Relaxed point defects in V6C5 (P3112)

Each is one defect in a periodic cell, named by the atoms that it adds and removes. Nearby atoms may have rearranged, and its site needn't be the most stable one. Unless it was free, the lattice is the bulk crystal's, which may come from another functional.

Sn in place of one V atom (C45SnV53), relaxed in r2SCAN:
99
Lattice="-7.6242 -4.4018 0 7.6242 -4.4018 0 0 0 14.3" pbc="T T T"
V 0.948 -6.195 1.148
V -1.616 -5.001 1.085
V 3.479 -4.992 1.065
V -4.315 -3.43 1.134
V 0.938 -0.626 1.052
V -4.137 -6.247 1.155
V 0.718 -3.422 1.161
V 5.798 -3.427 1.158
V -1.606 -1.832 1.176
C 2.603 -6.287 2.345
C -2.535 -6.346 2.376
C -5.021 -4.927 2.354
C 0.003 -4.868 2.385
C 5.089 -4.87 2.377
C 0.006 -1.95 2.383
Sn 1.275 -7.826 3.279
V -0.96 -6.194 3.613
V 4.163 -6.238 3.585
V -0.721 -3.421 3.605
V 4.368 -3.42 3.603
V 1.636 -1.887 3.598
V -3.457 -4.978 3.693
V 1.635 -4.952 3.709
V -0.949 -0.627 3.701
C -4.244 -6.349 4.778
C -1.739 -4.854 4.797
C 3.361 -4.882 4.776
C -4.218 -3.436 4.763
C 0.853 -3.436 4.787
C 5.932 -3.433 4.787
C -1.709 -1.975 4.793
C 0.789 -0.55 4.843
C 0.821 -6.282 4.854
V 0.045 -7.691 5.918
V -2.486 -6.476 5.944
V 2.626 -6.515 5.911
V -5.234 -4.892 5.948
V -2.477 -3.317 5.884
V 2.603 -3.308 5.873
V -0.17 -4.872 5.96
V 4.923 -4.895 5.955
V 0.06 -2.098 5.951
C 1.68 -7.831 7.159
C -0.87 -6.355 7.172
C 4.219 -6.366 7.159
C -0.872 -3.429 7.188
C 4.217 -3.434 7.159
C 1.682 -1.966 7.163
V -1.765 -7.709 8.373
V 0.776 -6.482 8.372
V -4.304 -3.306 8.372
V 0.781 -3.304 8.376
V -1.767 -2.079 8.372
V 3.318 -2.08 8.358
V -6.651 -4.894 8.453
V -1.568 -4.895 8.458
V 3.513 -4.893 8.453
C 0.004 -7.853 9.54
C -2.539 -6.343 9.539
C 2.544 -6.34 9.536
C -5.08 -4.895 9.536
C 0.003 -4.896 9.541
C 5.084 -4.893 9.539
C -2.54 -3.45 9.541
C 2.548 -3.451 9.538
C 0.004 -1.937 9.539
V -3.511 -4.894 10.619
V 1.573 -4.894 10.624
V 6.657 -4.893 10.624
V 1.769 -7.707 10.701
V -0.769 -6.485 10.717
V -0.773 -3.303 10.702
V 4.312 -3.304 10.703
V -3.312 -2.082 10.715
V 1.771 -2.082 10.71
C -1.665 -7.835 11.914
C -4.209 -6.362 11.91
C 0.87 -6.365 11.915
C -4.21 -3.432 11.913
C 0.87 -3.433 11.911
C -1.672 -1.965 11.913
V -2.59 -6.469 13.123
V 2.486 -6.478 13.125
V -4.918 -4.892 13.108
V 0.16 -4.887 13.116
V 5.246 -4.891 13.117
V -0.058 -2.081 13.128
V -0.046 -7.714 13.209
V -2.589 -3.315 13.209
V 2.504 -3.318 13.197
C -0.825 -6.355 14.297
C -3.341 -4.886 14.284
C 1.746 -4.857 14.277
C -5.919 -3.435 14.289
C -0.851 -3.434 14.296
C 4.248 -3.432 14.278
C 1.721 -1.972 14.278
C -3.362 -1.947 14.285
C -0.806 -0.478 14.293

Sn in place of one C atom (C44SnV54, net moment 1.4 μB), relaxed in r2SCAN:
99
Lattice="-7.6242 -4.4018 0 7.6242 -4.4018 0 0 0 14.3" pbc="T T T"
V -1.643 -4.98 1.037
V -4.181 -6.267 1.115
V 3.451 -4.998 1.074
V -4.349 -3.435 1.12
V 5.781 -3.429 1.145
V 0.915 -0.607 1.065
V 0.918 -6.243 1.176
V 0.714 -3.419 1.154
V -1.62 -1.828 1.168
C -2.636 -6.346 2.308
C -5.042 -4.959 2.307
C 2.566 -6.356 2.354
C -0.031 -4.865 2.351
C 5.092 -4.88 2.37
C -0.005 -1.935 2.369
V -1.133 -6.173 3.429
V 1.847 -4.628 3.367
V -5.64 -3.584 3.454
V 4.176 -6.234 3.588
V -0.716 -3.415 3.603
V 4.338 -3.44 3.584
V 1.627 -1.872 3.572
V -3.463 -5.013 3.671
V -0.905 -0.588 3.665
C -1.682 -7.825 4.76
Sn 0.838 -6.353 4.767
C -6.786 -4.881 4.759
C -1.747 -4.861 4.767
C 3.375 -4.888 4.775
C -4.191 -3.45 4.767
C 0.853 -3.434 4.773
C 3.381 -1.965 4.781
C -1.691 -1.946 4.753
V -2.483 -6.477 5.931
V -5.22 -4.901 5.946
V -2.473 -3.299 5.862
V 2.598 -3.325 5.868
V 0.066 -2.037 5.95
V 4.976 -4.875 5.962
V 2.825 -6.529 6.079
V -0.303 -4.736 6.104
V -0.151 -8.089 6.166
C -0.885 -6.344 7.182
C -5.919 -3.446 7.179
C 4.215 -3.43 7.164
C -0.905 -3.348 7.225
C -3.309 -1.958 7.227
C 1.69 -1.97 7.164
V -1.765 -7.712 8.379
V 0.783 -6.477 8.357
V -4.283 -3.32 8.413
V 0.778 -3.292 8.388
V 3.314 -2.084 8.365
V -1.746 -2.05 8.418
V -6.653 -4.892 8.459
V -1.592 -4.891 8.496
V 3.525 -4.891 8.468
C 2.545 -6.34 9.548
C -5.077 -4.894 9.55
C 2.541 -3.451 9.541
C 0.008 -7.843 9.552
C -2.546 -6.333 9.555
C -0.003 -4.893 9.552
C 5.081 -4.878 9.568
C -2.533 -3.438 9.573
C 0.015 -1.93 9.568
V -3.514 -4.887 10.631
V 1.571 -4.893 10.626
V 6.656 -4.887 10.642
V 1.761 -7.704 10.706
V -0.773 -6.484 10.719
V -0.776 -3.3 10.718
V 4.304 -3.3 10.708
V -3.32 -2.072 10.735
V 1.767 -2.082 10.722
C -1.676 -7.833 11.917
C 0.857 -6.364 11.917
C -4.226 -3.429 11.917
C 0.863 -3.435 11.917
C -1.684 -1.962 11.919
C 3.399 -1.963 11.914
V -2.612 -6.482 13.115
V 2.47 -6.477 13.127
V -4.948 -4.892 13.098
V 0.146 -4.892 13.114
V 5.229 -4.891 13.111
V -0.073 -2.077 13.125
V -0.06 -7.717 13.208
V -2.608 -3.317 13.202
V 2.478 -3.321 13.191
C -0.847 -6.354 14.281
C -3.372 -4.891 14.261
C 1.714 -4.889 14.282
C -5.944 -3.436 14.285
C -0.871 -3.433 14.278
C 4.22 -3.45 14.265
C -3.383 -1.959 14.284
C 1.682 -1.961 14.266
C -0.824 -0.475 14.293
